Relaxed crystal structures

Ba4N2HBr (R-3m), relaxed in r2SCAN:
{"group": "R-3m", "cell": {"a": 4.076, "c": 44.45}, "sites": [["Ba", "6c", 0, 0, 0.11], ["Ba", "6c", 0, 0, 0.3767], ["N", "6c", 0, 0, 0.2565], ["H", "3a", 0, 0, 0], ["Br", "3b", 0, 0, 0.5]]}
